Relaxed point defects in ScVO4 (I41/amd)

Each is one defect in a periodic cell, named by the atoms that it adds and removes. Nearby atoms may have rearranged, and its site needn't be the most stable one. Unless it was free, the lattice is the bulk crystal's, which may come from another functional.

Os in place of one V atom (O48OsSc12V11, charge -3, atomic moments summing to 1.9 μB), loosely relaxed in r2SCAN:
72
Lattice="6.781 -6.781 0 3.3905 -3.3905 9.1745 -3.3905 -10.1715 3.0582" pbc="T T T"
V 3.44 -5.073 0.756
Sc -0.006 -1.65 0.756
O -0.014 -3.718 1.288
O 3.472 -3.75 1.841
O 3.484 -10.504 1.897
O 3.502 -6.363 1.897
Sc 3.413 -8.429 2.303
V 0.03 -5.092 2.286
O -1.242 -8.386 2.61
O 5.494 -8.39 2.667
O 1.364 -8.442 2.814
O 1.323 -1.624 2.762
O 1.374 -5.146 3.327
O -1.31 -11.896 3.428
O 5.511 -11.939 3.415
O 1.34 -11.82 3.403
Sc 3.422 -11.941 3.812
V -0.019 -8.462 3.819
V 6.766 -8.458 3.828
Sc 3.46 -5.125 3.829
O 3.58 -16.516 3.941
O 3.224 -14.02 3.966
O 3.46 -7.207 4.232
O 3.445 -9.853 4.315
O 6.748 -9.845 4.827
O -0.071 -9.8 4.887
O -0.089 -7.194 4.986
O 6.691 -7.236 5.036
Sc 6.74 -11.889 5.343
Os 3.405 -15.281 5.351
Sc -0.003 -11.858 5.353
V 3.395 -8.509 5.36
O 2.027 -5.191 5.739
O 2.054 -11.955 5.806
O 4.667 -11.984 5.754
O 4.672 -5.187 5.872
O 2.029 -8.465 6.372
O 4.663 -8.469 6.531
O 2.147 -15.079 6.738
O 4.64 -15.438 6.761
V 3.376 -11.916 6.892
Sc -0.052 -8.476 6.887
Sc 6.763 -8.464 6.889
V 3.312 -5.154 6.879
O 6.714 -10.567 7.243
O -0.045 -13.213 7.31
O 0.03 -10.561 7.272
O 6.722 -13.187 7.367
O 3.313 -3.762 7.83
O 3.383 -10.537 7.901
O 3.446 -13.13 8.107
O 3.341 -6.402 8.068
V -0.014 -11.875 8.373
V 6.749 -11.834 8.411
Sc 3.403 -8.484 8.407
Sc 3.377 -15.263 8.481
O 8.045 -8.534 8.718
O 1.319 -8.439 8.762
O 5.453 -8.472 8.916
O 5.462 -15.201 8.972
O 5.44 -18.614 9.445
O 1.309 -11.867 9.459
O 8.097 -11.802 9.463
O 5.48 -11.794 9.572
V 6.845 -15.183 9.937
Sc 3.376 -11.851 9.935
O 3.383 -9.745 10.287
O 3.395 -16.566 10.423
O 3.358 -13.915 10.438
O 6.864 -16.533 10.96
Sc 6.794 -18.636 11.395
V 3.397 -15.244 11.507

Os in place of one V atom (O48OsSc12V11, charge -1), loosely relaxed in r2SCAN:
72
Lattice="6.781 -6.781 0 3.3905 -3.3905 9.1745 -3.3905 -10.1715 3.0582" pbc="T T T"
V 3.372 -5.065 0.76
Sc -0.022 -1.595 0.781
O -0.036 -3.698 1.27
O 3.434 -10.501 1.844
O 3.402 -3.749 1.848
O 3.406 -6.367 1.876
Sc 3.409 -8.445 2.278
V -0.023 -5.06 2.274
O -1.258 -8.446 2.687
O 1.34 -8.442 2.73
O 5.482 -8.375 2.712
O 1.315 -1.597 2.739
O -1.321 -11.858 3.425
O 5.468 -11.883 3.396
O 1.32 -11.848 3.412
O 1.298 -5.106 3.357
Sc 3.403 -11.972 3.838
V 0.019 -8.464 3.817
V 6.783 -8.428 3.828
Sc 3.336 -5.116 3.843
O 3.389 -16.473 4.034
O 3.367 -14.04 4.045
O 3.396 -7.205 4.247
O 3.431 -9.845 4.272
O 0.008 -9.787 4.9
O 6.782 -9.791 4.851
O 0 -7.171 4.942
O 6.779 -7.166 4.988
Sc 6.773 -11.864 5.326
V 3.428 -8.523 5.337
Sc 0.004 -11.856 5.375
Os 3.394 -15.263 5.491
O 2.062 -5.13 5.741
O 2.087 -11.957 5.79
O 4.701 -11.966 5.776
O 4.695 -5.126 5.881
O 2.111 -8.516 6.428
O 4.728 -8.498 6.452
O 1.999 -15.256 6.642
O 4.794 -15.282 6.631
V 3.398 -11.941 6.887
Sc 0.066 -8.48 6.895
Sc 6.793 -8.466 6.894
V 3.343 -5.141 6.897
O -0.04 -13.191 7.316
O 0.042 -10.57 7.298
O 6.76 -10.561 7.256
O 6.796 -13.183 7.352
O 3.402 -10.591 7.933
O 3.349 -3.803 7.938
O 3.402 -13.208 8.034
O 3.353 -6.439 8.001
V 0.004 -11.876 8.402
V 6.77 -11.843 8.399
Sc 3.376 -8.513 8.374
Sc 3.384 -15.266 8.557
O 1.31 -8.47 8.788
O 8.029 -8.479 8.789
O 5.455 -15.25 8.943
O 5.429 -8.47 8.869
O 5.467 -18.623 9.489
O 1.323 -11.886 9.487
O 5.46 -11.83 9.499
O 8.077 -11.813 9.5
V 6.814 -15.213 9.947
Sc 3.387 -11.846 9.95
O 3.357 -9.741 10.308
O 3.378 -16.553 10.42
O 3.385 -13.933 10.417
O 6.821 -16.531 11.019
Sc 6.776 -18.639 11.461
V 3.384 -15.24 11.521

Os in place of one V atom (O48OsSc12V11, charge +1), loosely relaxed in r2SCAN:
72
Lattice="6.781 -6.781 0 3.3905 -3.3905 9.1745 -3.3905 -10.1715 3.0582" pbc="T T T"
Sc 0.049 -1.888 0.674
V 3.555 -5.115 0.822
O 0.129 -3.912 1.104
O 6.76 -6.792 1.598
O 3.366 -10.53 1.818
O 3.362 -6.408 1.908
O 3.374 -3.81 1.89
Sc 3.226 -8.483 2.335
V 0.042 -5.171 2.28
O 5.342 -8.659 2.706
O 0.975 -8.518 2.651
O 1.288 -1.877 2.687
O 5.479 -11.877 3.318
O 1.836 -15.277 3.356
O -1.273 -11.904 3.352
O 1.309 -11.859 3.357
O -1.876 -8.47 3.365
O 1.31 -5.13 3.422
Sc 3.391 -11.695 3.725
V 6.705 -8.509 3.709
Sc 3.429 -5.069 3.821
V -0.206 -8.481 3.891
O 3.186 -9.691 4.183
O 3.286 -7.123 4.294
O 3.358 -13.556 4.655
O 6.705 -7.202 4.83
O 6.728 -9.772 4.876
O -0.012 -7.166 4.945
Os 3.362 -15.261 5.044
O -0.043 -9.775 4.969
Sc -0.031 -11.881 5.29
Sc 6.795 -11.834 5.338
V 3.273 -8.44 5.366
O 4.708 -11.641 5.709
O 4.696 -5.067 5.738
O 2.011 -11.695 5.818
O 2.081 -5.022 5.826
O 2.126 -15.255 6.454
O 4.607 -15.259 6.45
O 1.994 -8.453 6.463
O 4.607 -8.507 6.455
Sc 6.672 -8.465 6.657
V 3.399 -11.822 6.787
Sc -0.099 -8.436 6.879
V 3.417 -5.074 6.872
O 0.012 -13.153 7.279
O 6.724 -13.125 7.283
O -0.077 -10.526 7.329
O 6.853 -10.494 7.298
O 3.46 -13.142 7.891
O 3.449 -6.435 7.919
O 3.439 -10.564 7.962
O 3.463 -3.803 8.03
Sc 3.392 -15.261 8.276
V -0.012 -11.853 8.363
V 6.828 -11.82 8.378
Sc 3.474 -8.504 8.424
O 5.504 -15.247 8.795
O 5.774 -8.489 8.752
O 1.367 -8.482 8.893
O 8.176 -11.887 9.385
O 5.453 -18.668 9.5
O 1.314 -11.848 9.491
O 5.553 -11.82 9.556
Sc 3.498 -11.914 9.721
V 6.801 -15.26 9.919
O 3.459 -16.601 10.325
O 3.346 -13.947 10.318
O 3.413 -9.884 10.377
O 6.769 -16.54 11.072
Sc 6.771 -18.651 11.184
V 3.413 -15.272 11.399

Os in place of one V atom (O48OsSc12V11, charge +3), loosely relaxed in r2SCAN:
72
Lattice="6.781 -6.781 0 3.3905 -3.3905 9.1745 -3.3905 -10.1715 3.0582" pbc="T T T"
Sc -0.021 -1.865 0.697
V 3.519 -5.104 0.873
O 0.087 -3.86 1.128
O 3.34 -10.568 1.828
O 3.247 -6.383 1.948
O 3.246 -3.797 1.906
Sc 3.332 -8.503 2.236
V -0.04 -5.129 2.278
O -1.337 -8.477 2.637
O 5.432 -8.418 2.628
O 1.26 -1.726 2.704
O 1.284 -8.468 2.753
O 5.374 -11.85 3.266
O -1.32 -11.922 3.388
O 1.872 -15.274 3.522
O 1.295 -11.921 3.464
O 1.173 -5.113 3.496
Sc 3.363 -11.674 3.798
V -0.056 -8.467 3.793
V 6.708 -8.446 3.759
Sc 3.163 -5.064 3.879
O 3.358 -9.686 4.177
O 3.756 -13.821 4.349
O 3.769 -16.685 4.372
O 3.375 -7.078 4.362
O 6.716 -7.109 4.847
O -0.103 -9.774 4.894
O 6.676 -9.746 4.873
O -0.125 -7.177 4.925
Os 3.285 -15.249 5.181
Sc -0.042 -11.853 5.349
Sc 6.747 -11.851 5.375
V 3.338 -8.434 5.359
O 4.651 -11.804 5.732
O 4.696 -5.026 5.728
O 2.043 -11.888 5.816
O 2.067 -5.034 5.829
O 1.906 -15.24 6.207
O 4.516 -15.24 6.424
O 2.027 -8.498 6.435
O 4.627 -8.496 6.495
Sc 6.669 -8.492 6.704
V 3.373 -11.887 6.881
Sc 0.028 -8.444 6.862
V 3.417 -5.078 6.876
O -0.097 -13.155 7.277
O 6.735 -13.157 7.284
O -0.104 -10.535 7.267
O 6.785 -10.536 7.274
O 3.403 -13.247 7.933
O 3.424 -6.425 7.935
O 3.396 -10.597 7.997
O 3.411 -3.809 8.041
V -0.1 -11.845 8.346
V 6.761 -11.844 8.38
Sc 3.478 -8.52 8.429
Sc 3.431 -15.255 8.645
O 5.527 -15.271 8.753
O 5.798 -8.501 8.758
O 1.365 -8.496 8.878
O 1.266 -11.877 9.381
O 5.467 -11.865 9.509
O 8.084 -11.849 9.455
O 5.433 -18.66 9.567
V 6.8 -15.284 9.919
Sc 3.39 -11.891 9.911
O 3.45 -16.594 10.38
O 3.416 -13.987 10.409
O 3.437 -9.829 10.37
O 6.721 -16.581 11.042
Sc 6.849 -18.661 11.174
V 3.403 -15.305 11.517

Os in place of one V atom (O48OsSc12V11, charge -2, atomic moments summing to 0.9 μB), loosely relaxed in r2SCAN:
72
Lattice="6.781 -6.781 0 3.3905 -3.3905 9.1745 -3.3905 -10.1715 3.0582" pbc="T T T"
V 3.404 -5.073 0.757
Sc -0.01 -1.63 0.759
O -0.021 -3.728 1.256
O 3.452 -10.515 1.892
O 3.462 -6.378 1.871
O 3.445 -3.762 1.856
Sc 3.413 -8.447 2.295
V 0.005 -5.085 2.278
O -1.252 -8.455 2.644
O 5.483 -8.399 2.7
O 1.316 -1.626 2.736
O 1.353 -8.455 2.773
O 1.338 -5.128 3.342
O -1.314 -11.876 3.417
O 5.49 -11.899 3.4
O 1.327 -11.847 3.406
Sc 3.412 -11.949 3.822
V -0.003 -8.473 3.814
V 6.78 -8.452 3.827
Sc 3.407 -5.113 3.835
O 3.401 -16.511 3.971
O 3.362 -14.018 3.983
O 3.418 -7.199 4.239
O 3.43 -9.84 4.301
O -0.042 -9.793 4.904
O 6.763 -9.82 4.85
O -0.056 -7.181 4.946
O 6.769 -7.21 5.01
Sc 6.757 -11.881 5.333
Os 3.4 -15.271 5.401
Sc 0.001 -11.862 5.356
V 3.406 -8.505 5.353
O 2.047 -5.148 5.734
O 4.685 -11.963 5.764
O 2.07 -11.946 5.792
O 4.684 -5.134 5.876
O 2.063 -8.477 6.404
O 4.694 -8.474 6.489
O 4.7 -15.276 6.73
O 2.089 -15.249 6.72
V 3.385 -11.913 6.886
Sc -0.007 -8.471 6.894
Sc 6.781 -8.462 6.882
V 3.329 -5.145 6.883
O -0.033 -13.195 7.305
O 6.766 -13.174 7.336
O 0.022 -10.558 7.29
O 6.741 -10.554 7.269
O 3.395 -10.548 7.913
O 3.341 -3.785 7.883
O 3.352 -6.419 8.029
O 3.396 -13.149 8.075
V -0.004 -11.872 8.387
V 6.763 -11.842 8.404
Sc 3.387 -8.488 8.397
Sc 3.385 -15.259 8.492
O 8.033 -8.48 8.749
O 1.315 -8.442 8.779
O 5.434 -8.468 8.901
O 5.464 -15.22 8.958
O 5.456 -18.636 9.467
O 1.316 -11.871 9.469
O 5.47 -11.828 9.53
O 8.087 -11.834 9.483
V 6.83 -15.199 9.945
Sc 3.379 -11.864 9.936
O 3.367 -9.762 10.312
O 3.38 -16.565 10.41
O 3.384 -13.929 10.418
O 6.843 -16.543 10.969
Sc 6.782 -18.643 11.424
V 3.393 -15.248 11.5

Os in place of one V atom (O48OsSc12V11, atomic moments summing to 0.9 μB), loosely relaxed in r2SCAN:
72
Lattice="6.781 -6.781 0 3.3905 -3.3905 9.1745 -3.3905 -10.1715 3.0582" pbc="T T T"
Sc 0.054 -1.854 0.68
V 3.55 -5.117 0.824
O 0.131 -3.905 1.104
O 6.762 -6.839 1.555
O 3.365 -10.528 1.816
O 3.358 -6.414 1.908
O 3.372 -3.809 1.891
Sc 3.228 -8.487 2.344
V 0.056 -5.162 2.281
O 5.331 -8.684 2.725
O 0.983 -8.519 2.653
O 1.296 -1.906 2.699
O 1.812 -15.279 3.339
O -1.264 -11.915 3.348
O 5.495 -11.857 3.319
O -1.852 -8.474 3.345
O 1.306 -11.841 3.352
O 1.324 -5.124 3.424
Sc 3.397 -11.729 3.731
V 6.706 -8.511 3.705
Sc 3.461 -5.072 3.819
V -0.201 -8.483 3.892
O 3.181 -9.697 4.192
O 3.28 -7.128 4.296
O 3.365 -13.512 4.605
O 6.706 -7.209 4.833
O 6.736 -9.77 4.886
O -0.007 -7.161 4.94
Os 3.361 -15.262 5.022
O -0.041 -9.779 4.971
Sc -0.033 -11.882 5.289
Sc 6.79 -11.831 5.334
V 3.266 -8.445 5.37
O 4.712 -11.61 5.722
O 4.698 -5.073 5.744
O 1.996 -11.675 5.839
O 2.074 -5.029 5.83
O 2.116 -15.25 6.462
O 4.62 -15.257 6.456
O 1.985 -8.457 6.466
O 4.604 -8.508 6.456
Sc 6.672 -8.465 6.658
V 3.395 -11.815 6.783
Sc -0.131 -8.438 6.874
V 3.414 -5.081 6.871
O 0.011 -13.156 7.293
O 6.715 -13.123 7.279
O -0.085 -10.527 7.343
O 6.854 -10.491 7.304
O 3.46 -13.13 7.895
O 3.45 -6.441 7.914
O 3.438 -10.561 7.972
O 3.462 -3.802 8.015
Sc 3.393 -15.256 8.229
V -0.014 -11.854 8.375
V 6.823 -11.822 8.38
Sc 3.471 -8.503 8.43
O 5.5 -15.241 8.801
O 5.762 -8.492 8.756
O 1.371 -8.476 8.893
O 8.172 -11.907 9.376
O 5.453 -18.67 9.513
O 1.314 -11.846 9.501
O 5.551 -11.822 9.562
Sc 3.494 -11.911 9.726
V 6.802 -15.254 9.917
O 3.47 -16.611 10.329
O 3.344 -13.945 10.312
O 3.418 -9.879 10.377
O 6.772 -16.542 11.056
Sc 6.768 -18.65 11.215
V 3.417 -15.272 11.393

Os in place of one V atom (O48OsSc12V11, charge +2, atomic moments summing to 0.9 μB), loosely relaxed in r2SCAN:
72
Lattice="6.781 -6.781 0 3.3905 -3.3905 9.1745 -3.3905 -10.1715 3.0582" pbc="T T T"
Sc 0.049 -1.892 0.667
V 3.568 -5.115 0.83
O 0.117 -3.914 1.087
O 6.757 -6.784 1.629
O 3.362 -10.535 1.815
O 3.338 -6.402 1.912
O 3.353 -3.812 1.889
Sc 3.208 -8.484 2.333
V 0.023 -5.173 2.261
O 0.929 -8.523 2.645
O 5.328 -8.637 2.709
O 1.272 -1.868 2.671
O 5.46 -11.885 3.295
O 1.888 -15.277 3.428
O -1.269 -11.894 3.353
O 1.311 -11.867 3.368
O -1.935 -8.468 3.446
O 1.277 -5.129 3.428
Sc 3.395 -11.693 3.725
V 6.696 -8.49 3.705
Sc 3.327 -5.066 3.841
V -0.228 -8.478 3.906
O 3.181 -9.692 4.178
O 3.278 -7.124 4.293
O 3.353 -13.566 4.685
O 6.712 -7.166 4.815
O 6.726 -9.757 4.867
O -0.029 -9.77 4.974
O 0.005 -7.169 4.956
Os 3.359 -15.261 5.114
Sc -0.038 -11.88 5.298
Sc 6.793 -11.825 5.338
V 3.295 -8.444 5.358
O 4.701 -11.656 5.689
O 4.7 -5.06 5.717
O 2.009 -11.712 5.828
O 2.093 -5.016 5.81
O 2.082 -15.257 6.382
O 4.633 -15.257 6.397
O 4.628 -8.507 6.442
O 2.034 -8.465 6.484
Sc 6.683 -8.468 6.647
V 3.402 -11.842 6.783
Sc -0.008 -8.428 6.906
V 3.43 -5.069 6.867
O -0.001 -13.151 7.269
O 6.733 -13.12 7.281
O -0.076 -10.523 7.324
O 6.856 -10.496 7.286
O 3.464 -13.177 7.877
O 3.466 -6.431 7.906
O 3.454 -10.584 7.956
O 3.476 -3.803 8.03
Sc 3.404 -15.261 8.4
V -0.008 -11.851 8.353
V 6.834 -11.814 8.377
Sc 3.478 -8.512 8.41
O 5.81 -8.484 8.743
O 5.509 -15.247 8.781
O 1.355 -8.482 8.873
O 8.186 -11.874 9.374
O 5.464 -18.662 9.502
O 1.314 -11.855 9.49
O 5.558 -11.824 9.56
Sc 3.508 -11.917 9.713
V 6.798 -15.263 9.92
O 3.465 -16.588 10.313
O 3.359 -13.969 10.298
O 3.405 -9.882 10.358
O 6.763 -16.544 11.072
Sc 6.774 -18.652 11.164
V 3.42 -15.273 11.414
